Relaxed structures from a DFT study of the Si vacancy at the C core of the basal 90° Shockley partial in SiC (P63mc)

They can include metastable forms and reference structures, such as a clean host or a free molecule. Learned potentials proposed many of the starting structures, and made any amorphous part.

The defect in the dipole's cell (C448Si447, charge +2), relaxed in r2SCAN:
895
Lattice="19.5527 -20.1928 -1.5565 17.7566 20.1928 1.5522 0 0 12.3107" pbc="T T T"
Si 9.101 -2.511 -0.143
C 17.582 -17.963 -0.012
Si 19.371 -17.341 -0.006
C 19.455 -15.447 -0.009
Si 15.938 -14.791 -0.01
Si 21.242 -14.824 -0.01
C 15.966 -12.897 -0.01
C 21.281 -12.921 -0.013
Si 14.203 -12.269 -0.01
Si 19.51 -12.286 -0.011
Si 24.852 -12.313 -0.021
C 14.197 -10.388 -0.012
C 19.516 -10.392 -0.012
C 24.863 -10.402 -0.015
Si 12.423 -9.783 -0.009
Si 17.739 -9.762 -0.012
Si 23.082 -9.757 -0.013
Si 28.431 -9.765 -0.017
C 12.398 -7.894 -0.011
C 17.712 -7.866 -0.013
C 23.071 -7.845 -0.011
C 28.44 -7.836 -0.01
Si 8.875 -7.366 -0.021
Si 14.157 -7.263 -0.023
Si 19.486 -7.239 -0.012
Si 24.856 -7.2 -0.01
Si 30.233 -7.208 -0.017
C 8.862 -5.497 -0.044
C 14.093 -5.36 -0.034
C 19.425 -5.348 -0.013
C 24.825 -5.287 -0.005
C 30.26 -5.291 -0.02
Si 10.58 -4.857 0.002
Si 5.406 -4.821 -0.01
Si 15.854 -4.736 -0.021
Si 21.195 -4.706 -0.012
Si 32.082 -4.69 -0.01
Si 26.617 -4.62 0.03
C 5.515 -2.936 -0.006
C 15.701 -2.847 -0.034
C 21.074 -2.81 -0.015
C 32.166 -2.784 -0.014
Si 3.805 -2.241 0.018
Si 13.914 -2.216 -0.037
Si 19.257 -2.195 -0.013
Si 24.64 -2.116 0.01
Si 30.376 -2.108 -0.028
C 13.797 -0.356 0.014
C 19.054 -0.311 -0.009
C 36.019 -0.303 -0.003
Si 12.009 0.153 0.035
C 26.561 -2.685 0.091
C 4.074 -0.35 0.076
Si 5.945 0.239 0.129
Si 27.171 0.538 0.37
Si 9.413 0.173 1.193
C 8.114 -3.052 1.383
Si 25.079 0.534 1.402
C 8.972 2.059 1.397
C 20.236 -17.981 1.536
C 22.121 -15.468 1.53
C 16.806 -15.428 1.529
Si 23.919 -14.853 1.522
Si 18.583 -14.806 1.529
C 13.324 -12.874 1.529
C 18.62 -12.908 1.527
C 23.953 -12.943 1.521
Si 16.853 -12.276 1.527
Si 22.176 -12.296 1.525
C 11.544 -10.4 1.529
C 16.852 -10.388 1.526
C 22.187 -10.395 1.526
C 27.538 -10.416 1.521
Si 9.767 -9.81 1.53
Si 15.078 -9.766 1.524
Si 20.405 -9.761 1.527
Si 25.758 -9.758 1.524
C 9.755 -7.937 1.522
C 15.047 -7.872 1.517
C 20.384 -7.859 1.527
C 25.759 -7.835 1.528
Si 11.508 -7.314 1.525
Si 16.816 -7.25 1.522
Si 22.164 -7.226 1.527
Si 27.547 -7.19 1.534
C 6.248 -5.463 1.53
C 11.474 -5.412 1.53
C 16.751 -5.36 1.518
C 22.111 -5.33 1.528
C 27.555 -5.27 1.546
Si 8.007 -4.896 1.492
Si 13.224 -4.782 1.52
Si 18.514 -4.723 1.522
Si 23.888 -4.677 1.531
Si 29.384 -4.657 1.533
C 2.903 -2.873 1.548
C 13.101 -2.895 1.495
C 18.381 -2.829 1.518
C 23.769 -2.782 1.533
C 29.455 -2.759 1.534
Si 6.394 -2.365 1.529
Si 16.579 -2.21 1.517
Si 21.933 -2.174 1.528
Si 33.121 -2.173 1.529
C 16.387 -0.328 1.547
C 21.691 -0.292 1.526
C 33.365 -0.28 1.502
Si 19.897 0.33 1.534
Si 35.166 0.337 1.527
Si 29.928 0.395 1.525
C 14.382 2.174 1.54
C 19.726 2.221 1.537
Si 10.752 2.728 1.495
Si 5.182 2.793 1.545
Si 16.159 2.825 1.538
Si 21.472 2.866 1.537
Si 31.859 2.896 1.545
C 10.69 4.631 1.519
C 5.251 4.691 1.535
C 16.067 4.709 1.538
C 21.396 4.75 1.544
C 31.92 4.785 1.545
Si 7.056 5.3 1.505
Si 12.468 5.305 1.533
Si 17.839 5.356 1.54
Si 28.426 5.46 1.55
C 7.077 7.22 1.524
C 12.442 7.214 1.537
C 17.796 7.249 1.543
C 23.118 7.284 1.549
C 28.424 7.329 1.545
Si 10.654 7.847 1.534
Si 16.011 7.867 1.541
Si 21.34 7.886 1.546
C 10.656 9.764 1.54
C 16.005 9.761 1.544
C 21.327 9.764 1.545
C 26.641 9.782 1.543
Si 14.228 10.399 1.543
Si 19.555 10.394 1.546
Si 24.863 10.379 1.546
C 14.251 12.305 1.547
C 19.571 12.286 1.548
C 24.861 12.254 1.544
Si 16.039 12.928 1.548
Si 21.343 12.895 1.548
Si 11.376 -2.293 1.627
Si 27.661 -2.093 1.607
C 11.154 -0.451 1.574
C 1.356 -0.318 1.554
Si 3.16 0.3 1.571
Si 14.58 0.293 1.575
C 3.358 2.19 1.553
C 30.084 2.291 1.559
C 24.911 2.387 1.551
Si 26.664 2.992 1.603
C 26.665 4.85 1.575
Si 23.148 5.404 1.551
Si 26.649 7.916 1.551
C 16.099 14.823 1.552
C 21.392 14.778 1.551
Si 17.893 15.449 1.554
C 18.014 17.346 1.56
Si 16.262 17.994 1.556
C 28.157 -0.238 1.737
C 6.76 -0.532 1.765
C 8.288 -0.543 2.473
Si 8.79 -2.361 2.942
C 8.868 -5.489 3.042
Si 24.679 -2.12 3.042
C 24.408 -0.237 2.999
C 30.822 -0.248 3.016
Si 22.556 0.36 3.045
Si 7.937 2.708 2.97
C 7.958 4.627 3.02
C 17.578 -17.963 3.068
Si 19.368 -17.341 3.072
C 19.453 -15.447 3.069
Si 15.949 -14.778 3.068
Si 21.241 -14.823 3.068
C 15.973 -12.89 3.068
C 21.28 -12.92 3.065
Si 14.206 -12.27 3.069
Si 19.508 -12.286 3.066
Si 24.854 -12.315 3.057
C 14.2 -10.389 3.065
C 19.514 -10.392 3.066
C 24.865 -10.403 3.063
Si 12.425 -9.786 3.065
Si 17.737 -9.763 3.065
Si 23.082 -9.757 3.065
Si 28.431 -9.765 3.063
C 12.403 -7.904 3.058
C 17.708 -7.866 3.063
C 23.071 -7.846 3.066
C 28.44 -7.835 3.073
Si 8.871 -7.352 3.062
Si 14.163 -7.277 3.059
Si 19.482 -7.24 3.064
Si 24.856 -7.201 3.067
Si 30.233 -7.208 3.075
C 14.112 -5.394 3.052
C 19.42 -5.348 3.063
C 24.827 -5.29 3.067
C 30.262 -5.291 3.084
Si 5.403 -4.823 3.079
Si 10.596 -4.842 3.082
Si 15.861 -4.744 3.059
Si 21.191 -4.708 3.065
Si 32.089 -4.698 3.076
Si 26.619 -4.622 3.075
C 5.517 -2.945 3.08
C 10.551 -2.949 3.094
C 15.738 -2.849 3.055
C 21.064 -2.815 3.063
C 32.186 -2.802 3.081
C 26.568 -2.689 3.078
Si 3.796 -2.25 3.086
Si 13.959 -2.238 3.074
Si 19.25 -2.198 3.061
Si 30.414 -2.112 3.071
C 3.983 -0.354 3.114
C 13.693 -0.367 3.126
C 19.042 -0.315 3.064
C 36.009 -0.302 3.078
Si 0.51 0.32 3.097
Si 17.251 0.313 3.075
Si 32.567 0.362 3.054
C 6.072 2.122 3.068
C 11.661 2.101 3.07
C 17.07 2.203 3.073
C 22.355 2.247 3.079
C 32.712 2.258 3.078
C 27.528 2.379 3.149
Si 2.489 2.829 3.095
Si 13.457 2.782 3.079
Si 18.829 2.845 3.074
Si 24.072 2.929 3.1
Si 34.486 2.873 3.079
Si 29.278 3.001 3.094
C 13.376 4.673 3.075
C 18.74 4.729 3.078
C 24.03 4.802 3.101
C 29.3 4.856 3.084
Si 9.76 5.267 3.057
Si 15.158 5.334 3.078
Si 20.501 5.373 3.082
Si 25.783 5.445 3.109
Si 31.07 5.44 3.083
C 9.759 7.194 3.07
C 15.12 7.234 3.08
C 20.462 7.262 3.084
C 25.769 7.314 3.094
Si 7.978 7.857 3.067
Si 13.332 7.857 3.078
Si 18.682 7.877 3.082
Si 23.992 7.901 3.088
Si 29.309 7.922 3.085
C 13.33 9.761 3.082
C 18.671 9.764 3.084
C 23.981 9.771 3.084
Si 11.551 10.415 3.08
Si 16.897 10.398 3.083
Si 22.206 10.386 3.085
C 11.568 12.339 3.085
C 16.918 12.296 3.086
C 22.213 12.268 3.086
Si 13.366 12.949 3.085
Si 18.698 12.916 3.088
Si 23.981 12.859 3.085
C 13.413 14.85 3.087
C 18.757 14.807 3.092
Si 20.539 15.425 3.092
Si 15.224 15.467 3.09
C 15.335 17.366 3.092
Si 18.92 17.978 3.099
Si 5.769 0.235 3.15
Si 11.829 0.214 3.19
Si 27.878 0.565 3.443
Si 8.343 0.217 4.299
C 8.058 -3.014 4.526
Si 29.972 0.542 4.473
C 8.8 2.074 4.5
C 20.235 -17.979 4.61
C 22.121 -15.466 4.605
C 16.804 -15.43 4.607
Si 23.92 -14.852 4.598
Si 18.583 -14.808 4.608
C 13.321 -12.881 4.608
C 18.62 -12.909 4.606
C 23.953 -12.942 4.597
Si 16.854 -12.277 4.607
Si 22.176 -12.296 4.602
C 11.548 -10.399 4.607
C 16.854 -10.39 4.606
C 22.187 -10.395 4.604
C 27.537 -10.417 4.599
Si 9.769 -9.811 4.606
Si 15.079 -9.769 4.605
Si 20.405 -9.759 4.604
Si 25.758 -9.757 4.602
C 9.76 -7.944 4.595
C 15.05 -7.88 4.601
C 20.384 -7.857 4.604
C 25.758 -7.833 4.606
Si 11.518 -7.324 4.6
Si 16.816 -7.253 4.602
Si 22.165 -7.223 4.605
Si 27.542 -7.181 4.612
C 6.254 -5.466 4.61
C 11.499 -5.455 4.598
C 16.756 -5.364 4.6
C 22.115 -5.324 4.605
C 27.532 -5.246 4.625
Si 8.009 -4.876 4.578
Si 13.24 -4.799 4.601
Si 18.517 -4.725 4.602
Si 23.898 -4.67 4.604
Si 29.338 -4.606 4.609
C 2.91 -2.867 4.632
C 13.171 -2.917 4.602
C 18.393 -2.832 4.601
C 23.8 -2.767 4.596
C 29.337 -2.631 4.606
Si 6.377 -2.3 4.625
Si 16.601 -2.213 4.601
Si 21.941 -2.173 4.597
Si 33.132 -2.174 4.612
C 1.371 -0.319 4.646
C 16.402 -0.331 4.612
C 21.69 -0.293 4.575
C 33.366 -0.281 4.609
Si 14.603 0.292 4.628
Si 19.894 0.328 4.594
Si 35.165 0.338 4.62
Si 25.12 0.387 4.598
C 3.373 2.185 4.638
C 14.398 2.177 4.612
C 19.72 2.219 4.611
C 24.959 2.286 4.632
C 30.142 2.394 4.623
Si 10.681 2.682 4.589
Si 5.202 2.78 4.63
Si 16.166 2.827 4.612
Si 21.465 2.865 4.614
Si 31.893 2.939 4.619
C 10.658 4.608 4.603
C 5.258 4.681 4.615
C 16.072 4.712 4.615
C 21.393 4.75 4.62
C 31.94 4.814 4.62
Si 7.064 5.289 4.586
Si 12.454 5.294 4.611
Si 17.842 5.357 4.617
Si 23.141 5.416 4.628
Si 28.426 5.45 4.633
C 7.081 7.214 4.602
C 12.435 7.209 4.615
C 17.799 7.25 4.62
C 23.113 7.291 4.627
C 28.425 7.322 4.626
Si 10.652 7.849 4.611
Si 16.014 7.87 4.619
Si 21.338 7.889 4.624
Si 26.649 7.913 4.63
C 10.656 9.765 4.617
C 16.006 9.763 4.621
C 21.325 9.766 4.624
C 26.641 9.778 4.622
Si 14.228 10.402 4.62
Si 19.554 10.395 4.624
Si 24.863 10.379 4.624
C 14.251 12.309 4.624
C 19.57 12.285 4.626
C 24.861 12.252 4.621
Si 16.04 12.929 4.625
Si 21.341 12.894 4.627
C 16.099 14.824 4.629
C 21.388 14.777 4.631
Si 17.894 15.45 4.632
C 18.015 17.349 4.639
Si 16.26 17.995 4.634
Si 11.418 -2.362 4.657
Si 27.379 -2.065 4.673
C 6.605 -0.407 4.691
Si 3.186 0.296 4.672
Si 26.67 2.974 4.676
C 26.663 4.837 4.65
C 11.024 -0.54 4.833
C 26.894 -0.232 4.798
C 9.488 -0.556 5.517
Si 8.973 -2.38 5.992
C 17.582 -17.963 6.144
Si 19.372 -17.341 6.149
C 19.455 -15.448 6.147
Si 15.938 -14.792 6.146
Si 21.243 -14.824 6.145
C 15.967 -12.898 6.145
C 21.281 -12.921 6.143
Si 14.204 -12.269 6.145
Si 19.509 -12.286 6.144
Si 24.852 -12.314 6.136
C 14.2 -10.39 6.145
C 19.515 -10.392 6.143
C 24.863 -10.402 6.14
Si 12.425 -9.785 6.148
Si 17.737 -9.762 6.144
Si 23.081 -9.757 6.142
Si 28.431 -9.765 6.139
C 12.403 -7.903 6.148
C 17.708 -7.865 6.143
C 23.07 -7.845 6.144
C 28.44 -7.836 6.146
Si 8.875 -7.358 6.13
Si 14.164 -7.279 6.144
Si 19.483 -7.239 6.144
Si 24.855 -7.2 6.145
Si 30.233 -7.208 6.138
C 8.887 -5.504 6.108
C 14.12 -5.398 6.142
C 19.422 -5.347 6.143
C 24.824 -5.287 6.15
C 30.261 -5.291 6.135
Si 5.409 -4.815 6.149
Si 15.869 -4.746 6.143
Si 21.193 -4.706 6.143
Si 32.082 -4.69 6.145
C 15.764 -2.854 6.147
C 21.071 -2.811 6.14
C 32.167 -2.784 6.141
Si 13.995 -2.245 6.138
Si 19.254 -2.197 6.143
Si 30.376 -2.107 6.127
C 19.054 -0.313 6.145
C 24.232 -0.261 6.101
C 30.645 -0.215 6.08
Si 22.49 0.35 6.125
Si 32.5 0.372 6.126
C 11.692 2.116 6.132
C 22.346 2.246 6.149
Si 7.951 2.722 6.089
Si 13.471 2.8 6.143
C 7.961 4.637 6.124
C 13.383 4.685 6.149
Si 9.76 5.276 6.14
C 9.76 7.2 6.15
Si 7.977 7.857 6.146
Si 10.634 -4.891 6.153
Si 26.616 -4.619 6.185
C 10.649 -3.058 6.179
C 5.515 -2.928 6.163
C 26.56 -2.685 6.246
Si 3.805 -2.24 6.182
Si 24.638 -2.116 6.165
C 13.788 -0.364 6.17
C 4.07 -0.348 6.234
C 36.02 -0.303 6.153
Si 12.001 0.238 6.208
Si 0.507 0.322 6.173
Si 17.25 0.313 6.153
C 6.105 2.135 6.187
C 17.069 2.202 6.154
C 32.7 2.26 6.157
C 27.515 2.356 6.228
Si 2.487 2.832 6.171
Si 18.83 2.842 6.153
Si 24.067 2.934 6.154
Si 29.269 2.949 6.177
Si 34.482 2.87 6.16
C 18.741 4.728 6.157
C 24.028 4.804 6.16
C 29.293 4.825 6.17
Si 15.163 5.34 6.152
Si 20.502 5.373 6.16
Si 25.782 5.443 6.183
Si 31.063 5.429 6.161
C 15.123 7.238 6.156
C 20.462 7.261 6.162
C 25.768 7.312 6.171
Si 13.334 7.858 6.154
Si 18.683 7.878 6.16
Si 23.992 7.901 6.166
Si 29.31 7.924 6.162
C 13.332 9.761 6.157
C 18.671 9.764 6.162
C 23.981 9.769 6.163
Si 11.553 10.411 6.158
Si 16.897 10.398 6.161
Si 22.207 10.387 6.163
C 11.573 12.328 6.163
C 16.918 12.296 6.165
C 22.214 12.268 6.164
Si 13.368 12.947 6.165
Si 18.698 12.918 6.166
Si 23.983 12.859 6.162
C 13.419 14.846 6.169
C 18.757 14.809 6.17
Si 20.54 15.428 6.173
Si 15.227 15.466 6.169
C 15.342 17.364 6.173
Si 18.924 17.979 6.182
Si 5.938 0.243 6.282
Si 27.171 0.538 6.525
Si 9.408 0.214 7.354
Si 8.035 -4.875 7.629
C 8.128 -3.023 7.567
Si 25.079 0.534 7.557
C 8.973 2.087 7.566
C 20.236 -17.98 7.691
C 22.121 -15.468 7.686
C 16.806 -15.428 7.684
Si 23.919 -14.853 7.678
Si 18.583 -14.806 7.684
C 13.324 -12.874 7.685
C 18.62 -12.908 7.683
C 23.952 -12.943 7.677
Si 16.854 -12.277 7.683
Si 22.176 -12.296 7.681
C 11.547 -10.398 7.689
C 16.853 -10.389 7.683
C 22.187 -10.395 7.681
C 27.538 -10.416 7.677
Si 9.77 -9.807 7.684
Si 15.079 -9.768 7.685
Si 20.405 -9.761 7.682
Si 25.758 -9.758 7.679
C 9.762 -7.936 7.675
C 15.049 -7.877 7.687
C 20.383 -7.859 7.682
C 25.759 -7.835 7.683
Si 11.52 -7.316 7.693
Si 16.817 -7.252 7.685
Si 22.163 -7.226 7.683
Si 27.547 -7.19 7.689
C 6.266 -5.453 7.684
C 11.502 -5.44 7.707
C 16.755 -5.363 7.687
C 22.11 -5.33 7.683
C 27.554 -5.27 7.701
Si 13.239 -4.783 7.675
Si 18.517 -4.725 7.685
Si 23.888 -4.677 7.687
Si 29.384 -4.657 7.688
C 2.91 -2.872 7.713
C 13.163 -2.889 7.681
C 18.392 -2.831 7.689
C 23.768 -2.782 7.689
C 29.455 -2.759 7.689
Si 6.403 -2.361 7.708
Si 11.423 -2.285 7.668
Si 16.597 -2.212 7.69
Si 21.932 -2.175 7.684
Si 33.121 -2.173 7.685
C 11.165 -0.425 7.735
C 1.359 -0.318 7.713
C 16.399 -0.329 7.702
C 21.69 -0.293 7.682
C 33.366 -0.28 7.658
Si 3.164 0.3 7.732
Si 14.599 0.299 7.711
Si 19.897 0.329 7.689
Si 35.166 0.337 7.682
Si 29.928 0.396 7.68
C 3.361 2.19 7.711
C 14.388 2.18 7.693
C 19.725 2.22 7.692
C 30.084 2.291 7.715
C 24.911 2.387 7.706
Si 5.185 2.792 7.705
Si 10.754 2.751 7.661
Si 16.163 2.828 7.692
Si 21.472 2.865 7.692
Si 31.859 2.897 7.701
C 10.693 4.647 7.684
C 5.252 4.69 7.693
C 16.069 4.713 7.693
C 21.396 4.749 7.7
C 31.92 4.785 7.7
C 26.665 4.85 7.73
Si 7.058 5.298 7.666
Si 12.472 5.314 7.689
Si 17.841 5.357 7.695
Si 23.147 5.403 7.707
Si 28.426 5.461 7.705
C 7.079 7.219 7.683
C 12.444 7.22 7.693
C 17.798 7.25 7.698
C 23.118 7.284 7.706
C 28.426 7.33 7.701
Si 10.654 7.849 7.691
Si 16.013 7.87 7.697
Si 21.34 7.886 7.702
Si 26.649 7.915 7.707
C 10.656 9.765 7.696
C 16.006 9.762 7.7
C 21.327 9.765 7.702
C 26.641 9.78 7.7
Si 14.228 10.4 7.699
Si 19.556 10.395 7.702
Si 24.863 10.38 7.701
C 14.251 12.306 7.703
C 19.572 12.286 7.704
C 24.863 12.251 7.698
Si 16.04 12.929 7.704
Si 21.345 12.897 7.704
C 16.099 14.823 7.708
C 21.394 14.78 7.708
Si 17.894 15.449 7.711
C 18.018 17.346 7.718
Si 16.264 17.994 7.712
Si 27.66 -2.093 7.762
Si 26.664 2.992 7.758
C 6.767 -0.525 7.923
C 28.156 -0.238 7.893
C 8.292 -0.52 8.632
Si 8.851 -2.313 9.108
Si 7.945 2.697 9.134
C 17.577 -17.962 9.223
Si 19.367 -17.34 9.227
C 19.452 -15.446 9.224
Si 15.948 -14.778 9.224
Si 21.24 -14.822 9.223
C 15.973 -12.889 9.223
C 21.28 -12.92 9.22
Si 14.205 -12.27 9.225
Si 19.508 -12.286 9.222
Si 24.854 -12.315 9.213
C 14.199 -10.39 9.225
C 19.515 -10.392 9.222
C 24.865 -10.403 9.218
Si 12.425 -9.783 9.229
Si 17.738 -9.763 9.222
Si 23.082 -9.758 9.22
Si 28.431 -9.764 9.219
C 12.402 -7.898 9.234
C 17.71 -7.868 9.222
C 23.072 -7.846 9.221
C 28.44 -7.835 9.228
Si 8.885 -7.336 9.206
Si 14.161 -7.269 9.226
Si 19.484 -7.24 9.222
Si 24.856 -7.201 9.222
Si 30.233 -7.208 9.231
C 8.897 -5.458 9.188
C 14.104 -5.376 9.227
C 19.423 -5.349 9.223
C 24.827 -5.29 9.223
C 30.262 -5.291 9.24
Si 5.411 -4.822 9.23
Si 10.635 -4.8 9.235
Si 15.86 -4.743 9.227
Si 21.193 -4.708 9.223
Si 32.088 -4.698 9.231
Si 26.62 -4.622 9.23
C 15.73 -2.849 9.243
C 21.069 -2.815 9.223
C 32.186 -2.802 9.236
C 26.569 -2.689 9.233
Si 13.961 -2.22 9.202
Si 19.256 -2.197 9.226
Si 24.68 -2.12 9.198
Si 30.414 -2.112 9.226
C 19.046 -0.314 9.222
C 36.009 -0.301 9.234
C 24.408 -0.237 9.154
C 30.822 -0.248 9.171
Si 17.258 0.317 9.231
Si 22.555 0.36 9.201
Si 32.566 0.362 9.209
C 6.078 2.12 9.23
C 11.671 2.091 9.242
C 17.073 2.206 9.229
C 22.355 2.247 9.234
C 32.712 2.258 9.233
Si 13.467 2.783 9.237
Si 18.831 2.846 9.229
Si 34.486 2.873 9.234
Si 29.278 3.001 9.249
C 7.96 4.62 9.186
C 13.377 4.672 9.23
C 18.741 4.731 9.234
C 29.3 4.856 9.24
Si 9.759 5.269 9.218
Si 15.16 5.335 9.233
Si 20.502 5.374 9.237
Si 31.07 5.44 9.239
C 9.758 7.195 9.229
C 15.121 7.235 9.235
C 20.462 7.262 9.239
C 25.769 7.314 9.25
Si 7.978 7.857 9.224
Si 13.332 7.857 9.235
Si 18.683 7.878 9.238
Si 23.992 7.903 9.245
Si 29.31 7.923 9.242
C 13.33 9.762 9.238
C 18.671 9.765 9.239
C 23.982 9.773 9.241
Si 11.551 10.415 9.236
Si 16.897 10.398 9.239
Si 22.209 10.389 9.241
C 11.568 12.339 9.24
C 16.919 12.296 9.242
C 22.219 12.272 9.242
Si 13.366 12.949 9.24
Si 18.698 12.917 9.244
Si 23.989 12.867 9.236
C 13.413 14.85 9.242
C 18.758 14.808 9.248
Si 20.541 15.426 9.249
Si 15.224 15.467 9.246
C 15.335 17.366 9.248
C 5.538 -2.944 9.257
Si 3.809 -2.25 9.253
C 3.997 -0.354 9.276
C 13.735 -0.357 9.269
Si 5.787 0.234 9.316
Si 11.902 0.204 9.284
Si 0.51 0.321 9.253
C 27.528 2.379 9.304
Si 2.489 2.83 9.251
Si 24.072 2.929 9.256
C 24.031 4.802 9.257
Si 25.783 5.445 9.264
Si 18.924 17.979 9.26
C 10.691 -2.829 9.385
Si 27.878 0.565 9.599
C 11.542 -2.214 10.45
Si 8.383 0.165 10.455
Si 29.972 0.542 10.629
Si 8.008 -4.889 10.714
Si 13.188 -4.75 10.738
C 8.129 -3.039 10.687
C 12.91 -2.803 10.726
C 21.691 -0.293 10.732
C 8.816 2.033 10.667
Si 10.684 2.666 10.746
Si 7.063 5.286 10.743
C 20.234 -17.979 10.765
Si 22.038 -17.36 10.768
C 22.12 -15.466 10.76
C 16.804 -15.43 10.763
Si 23.918 -14.852 10.752
Si 18.582 -14.807 10.764
C 13.32 -12.881 10.764
C 18.619 -12.909 10.762
C 23.952 -12.942 10.752
Si 16.854 -12.277 10.763
Si 22.176 -12.296 10.758
C 11.545 -10.398 10.764
C 16.853 -10.389 10.762
C 22.187 -10.395 10.759
C 27.537 -10.417 10.754
Si 9.768 -9.807 10.76
Si 15.079 -9.766 10.761
Si 20.406 -9.76 10.76
Si 25.759 -9.757 10.757
C 9.758 -7.933 10.751
C 15.05 -7.875 10.76
C 20.386 -7.858 10.76
C 25.758 -7.833 10.762
Si 11.508 -7.31 10.767
Si 16.819 -7.252 10.76
Si 22.167 -7.223 10.76
Si 27.543 -7.181 10.767
C 6.255 -5.47 10.761
C 11.467 -5.401 10.779
C 16.756 -5.363 10.76
C 22.118 -5.325 10.761
C 27.532 -5.246 10.78
Si 18.518 -4.724 10.761
Si 23.9 -4.67 10.76
Si 29.338 -4.606 10.765
C 2.908 -2.867 10.786
C 18.39 -2.83 10.763
C 23.803 -2.766 10.752
C 29.337 -2.631 10.761
Si 6.42 -2.307 10.799
Si 16.598 -2.207 10.766
Si 21.945 -2.172 10.755
Si 33.131 -2.174 10.766
Si 27.379 -2.065 10.828
C 1.372 -0.318 10.801
C 16.41 -0.326 10.769
C 33.365 -0.281 10.764
Si 3.189 0.296 10.828
Si 14.62 0.299 10.782
Si 19.896 0.33 10.752
Si 35.163 0.338 10.775
Si 25.12 0.387 10.753
C 3.373 2.185 10.793
C 14.407 2.177 10.767
C 19.721 2.221 10.767
C 24.959 2.286 10.787
C 30.142 2.394 10.778
Si 5.202 2.779 10.786
Si 16.172 2.83 10.769
Si 21.466 2.866 10.77
Si 31.892 2.939 10.775
Si 26.67 2.974 10.831
C 10.658 4.596 10.76
C 5.258 4.681 10.772
C 16.073 4.712 10.771
C 21.393 4.751 10.776
C 26.663 4.837 10.806
C 31.94 4.814 10.776
Si 12.452 5.287 10.767
Si 17.843 5.358 10.773
Si 23.141 5.416 10.783
Si 28.426 5.45 10.789
C 7.08 7.212 10.758
C 12.435 7.204 10.77
C 17.798 7.25 10.776
C 23.114 7.292 10.782
C 28.425 7.323 10.782
Si 10.652 7.848 10.768
Si 16.012 7.868 10.775
Si 21.338 7.889 10.779
Si 26.65 7.915 10.785
C 10.656 9.765 10.773
C 16.005 9.762 10.777
C 21.326 9.767 10.778
C 26.642 9.781 10.777
Si 14.228 10.402 10.776
Si 19.555 10.396 10.779
Si 24.867 10.386 10.777
C 14.251 12.308 10.779
C 19.572 12.286 10.781
C 24.872 12.263 10.774
Si 16.039 12.929 10.781
Si 21.344 12.896 10.781
C 16.098 14.824 10.784
C 21.394 14.779 10.785
Si 17.893 15.451 10.787
C 18.014 17.349 10.794
Si 16.259 17.995 10.789
C 6.639 -0.42 10.862
C 11.119 -0.83 10.978
C 26.894 -0.232 10.953
C 9.593 -0.718 11.601
C 30.645 -0.215 12.235
Si 7.952 2.707 12.241
C 24.233 -0.261 12.257
Si 0.505 0.322 12.326
Si 17.249 0.317 12.314
Si 22.491 0.351 12.281
Si 32.5 0.372 12.282
C 11.683 2.048 12.264
C 6.105 2.131 12.34
C 17.07 2.205 12.311
C 22.346 2.246 12.305
C 32.7 2.259 12.312
Si 13.466 2.774 12.295
Si 18.831 2.843 12.31
Si 24.067 2.934 12.309
Si 29.269 2.949 12.332
Si 34.482 2.87 12.315
C 7.962 4.626 12.277
C 13.375 4.666 12.305
C 18.741 4.729 12.312
C 24.028 4.804 12.315
C 29.293 4.825 12.326
Si 9.759 5.27 12.294
Si 15.158 5.332 12.308
Si 20.502 5.373 12.315
Si 25.783 5.443 12.338
Si 31.063 5.429 12.317
C 9.759 7.196 12.304
C 15.12 7.231 12.312
C 20.462 7.262 12.317
C 25.768 7.313 12.326
Si 7.977 7.856 12.3
Si 13.332 7.854 12.309
Si 18.682 7.878 12.316
Si 23.992 7.903 12.321
Si 29.309 7.924 12.318
C 13.332 9.758 12.313
C 18.671 9.764 12.317
C 23.983 9.774 12.316
Si 11.554 10.41 12.313
Si 16.896 10.397 12.317
Si 22.207 10.387 12.317
C 11.573 12.327 12.318
C 16.918 12.296 12.319
C 22.216 12.268 12.319
Si 13.368 12.947 12.32
Si 18.698 12.917 12.321
Si 23.985 12.858 12.314
C 13.419 14.846 12.324
C 18.757 14.808 12.325
Si 20.541 15.428 12.326
Si 15.226 15.466 12.324
C 15.341 17.364 12.328
Si 18.923 17.979 12.336
C 27.515 2.356 12.383
